Relaxed structures from a DFT study of the etch step (*O)2SiF2 + CF4(g) → (*O)SiF3 + *OCF3 (CF4 breaking the Si-O back bond; once the site has reacted with 1 HF) on amorphous SiO2 with 4.1 OH per nm²

They can include metastable forms, forms that only their symmetry keeps from distorting, and reference structures, such as a clean host or a free molecule. Many lattices were held, and may come from another functional. Learned potentials proposed many of the starting structures, and made any amorphous part.

A slab (1 C, 6 F, 12 H, 59 O and 29 Si atoms), relaxed in r2SCAN+rVV10 with the first 34 atoms held:
107
Lattice="12.0481 0 0 -0.1842 12.0409 0 0 0 25" pbc="T T F"
H 6.495 8.504 6
H 1.397 2.37 6.221
H 5.891 4.253 6.189
H 11.44 11.547 6.235
O 0.269 11.591 6.618
O 0.771 2.226 6.933
O 8.161 3.645 7.092
H 10.633 4.226 7.212
Si 6.606 3.958 7.436
Si 6.571 8.685 7.449
Si 0.771 0.764 7.654
O 7.192 10.182 7.744
H 2.94 4.14 7.884
Si 9.444 3.98 8.027
O 5.941 2.668 8.148
O 7.549 7.546 8.092
O 5.076 8.57 8.086
O 2.237 0.405 8.21
O 6.488 5.182 8.481
O 9.145 0.083 8.704
O 11.695 0.874 8.784
O 9.067 5.368 8.81
O 3.884 10.753 8.875
O 9.703 2.679 8.951
Si 7.654 6.183 8.968
Si 7.948 10.878 9.001
Si 3.326 0.06 9.347
Si 10.2 1.178 9.301
Si 4.285 9.267 9.312
O 8.806 9.659 9.647
O 2.968 8.441 9.835
O 6.863 11.426 10.101
O 5.329 9.28 10.562
O 2.308 11.819 10.685
Si 2.947 4.262 9.35
O 2.955 5.862 9.483
Si 5.349 2.518 9.649
O 4.479 1.151 9.66
O 4.32 3.707 10
O 1.72 3.563 10.185
O 7.356 6.479 10.527
Si 2.869 7.015 10.581
O 6.595 2.653 10.666
O 10.258 1.031 10.905
Si 9.278 9.544 11.194
O 1.46 6.789 11.352
O 10.834 9.901 11.378
O 4.184 7.015 11.546
Si 1.289 3.232 11.727
Si 7.156 11.55 11.712
O 11.726 3.042 11.797
O 9.011 8.068 11.761
O 9.046 3.134 11.913
Si 4.99 8.393 11.905
Si 10.369 2.189 12.039
Si 7.505 2.571 12.01
Si 7.697 7.144 11.952
O 8.415 10.603 12.053
Si 2.074 0.265 12.159
O 7.719 0.982 12.206
O 2.046 1.886 12.254
O 0.385 11.763 12.345
O 6.436 8.02 12.506
O 1.694 4.511 12.665
Si 11.66 10.387 12.669
Si 1.222 6.064 12.784
O 5.975 11.126 12.75
O 3.978 9.205 12.864
O 8.038 6.066 13.086
O 0.602 9.179 13.062
O 6.726 3.261 13.231
O 2.82 11.59 13.282
O 11.746 6.125 13.351
O 10.415 1.46 13.484
O 2.049 7.018 13.831
H 7.239 3.764 13.894
O 10.693 10.838 13.911
Si 3.428 10.245 13.968
Si 1.289 8.39 14.314
Si 6.07 11.206 14.386
Si 10.813 0.303 14.515
F 4.28 2.239 14.576
Si 8.251 6.255 14.687
O 6.403 0.705 14.888
Si 11.301 6.53 14.887
O 9.737 6.854 14.94
O 2.346 9.461 14.908
O 4.65 10.664 14.931
O 7.253 10.277 14.981
O 8.088 4.72 15.194
H 8.085 10.714 15.217
O 0.118 0.784 15.254
O 0.104 7.882 15.298
H 7.221 8.17 15.299
O 7.171 7.208 15.406
O 9.572 0.118 15.625
Si 5.39 1.744 15.562
O 11.571 5.323 15.929
H 0.459 0.284 16
F 6.177 2.975 16.138
H 7.836 4.505 16.095
H 0.412 4.985 16.055
F 9.113 2.215 16.218
C 9.285 0.953 16.637
F 4.649 1.09 16.785
F 8.161 0.555 17.239
F 10.258 0.966 17.565

A slab (1 C, 6 F, 12 H, 59 O and 29 Si atoms), relaxed in r2SCAN+rVV10 with the first 34 atoms held:
107
Lattice="12.0481 0 0 -0.1842 12.0409 0 0 0 25" pbc="T T F"
H 6.495 8.504 6
H 1.397 2.37 6.221
H 5.891 4.253 6.189
H 11.44 11.547 6.236
O 0.269 11.59 6.618
O 0.771 2.226 6.933
O 8.161 3.645 7.092
H 10.634 4.226 7.212
Si 6.606 3.958 7.436
Si 6.571 8.685 7.449
Si 0.771 0.764 7.654
O 7.192 10.182 7.744
H 2.94 4.14 7.884
Si 9.444 3.98 8.027
O 5.941 2.668 8.148
O 7.549 7.546 8.092
O 5.076 8.57 8.086
O 2.237 0.405 8.21
O 6.488 5.182 8.481
O 9.145 0.083 8.704
O 11.695 0.874 8.784
O 9.067 5.368 8.81
O 3.884 10.753 8.875
O 9.703 2.679 8.951
Si 7.654 6.183 8.968
Si 7.948 10.878 9
Si 3.326 0.06 9.346
Si 10.2 1.178 9.301
Si 4.285 9.267 9.312
O 8.806 9.659 9.647
O 2.968 8.441 9.835
O 6.863 11.426 10.101
O 5.329 9.28 10.562
O 2.308 11.819 10.685
Si 2.943 4.262 9.351
O 2.953 5.862 9.484
Si 5.348 2.52 9.649
O 4.48 1.15 9.661
O 4.316 3.706 10.001
O 1.715 3.565 10.189
O 7.358 6.482 10.527
Si 2.87 7.015 10.583
O 6.594 2.659 10.666
O 10.257 1.03 10.905
Si 9.284 9.544 11.192
O 1.462 6.79 11.357
O 10.842 9.896 11.366
O 4.185 7.016 11.547
Si 1.288 3.232 11.732
Si 7.161 11.549 11.711
O 11.726 3.034 11.811
O 9.013 8.071 11.765
O 9.046 3.13 11.921
Si 4.992 8.393 11.906
Si 10.367 2.182 12.046
Si 7.502 2.572 12.011
Si 7.7 7.144 11.952
O 8.428 10.61 12.049
Si 2.076 0.268 12.158
O 7.714 0.982 12.202
O 2.053 1.889 12.255
O 0.386 11.767 12.341
O 6.438 8.018 12.508
O 1.694 4.511 12.67
Si 11.67 10.383 12.655
Si 1.224 6.065 12.789
O 5.988 11.115 12.755
O 3.984 9.207 12.868
O 0.624 9.181 13.041
O 8.042 6.061 13.081
O 6.722 3.257 13.234
O 2.824 11.594 13.28
O 11.748 6.129 13.355
O 10.406 1.443 13.488
O 2.051 7.02 13.837
H 7.244 3.752 13.897
O 10.7 10.819 13.898
Si 3.433 10.252 13.968
Si 1.295 8.399 14.306
Si 6.088 11.179 14.389
Si 10.814 0.281 14.511
Si 8.265 6.23 14.682
F 4.319 2.194 14.785
O 6.465 0.669 14.908
Si 11.304 6.547 14.887
O 9.737 6.864 14.934
O 2.349 9.469 14.906
O 4.653 10.673 14.933
O 7.249 10.216 14.977
O 8.145 4.684 15.168
H 8.092 10.632 15.205
O 0.118 0.764 15.25
O 0.099 7.906 15.285
H 7.195 8.111 15.317
O 7.167 7.148 15.421
O 9.578 0.075 15.623
Si 5.502 1.69 15.677
O 11.578 5.352 15.943
H 0.464 0.256 15.989
H 7.922 4.45 16.072
H 0.424 5.032 16.084
F 6.326 2.92 16.201
F 9.239 2.149 16.361
C 9.346 0.852 16.691
F 4.867 1.017 16.947
F 8.207 0.476 17.28
F 10.327 0.751 17.606
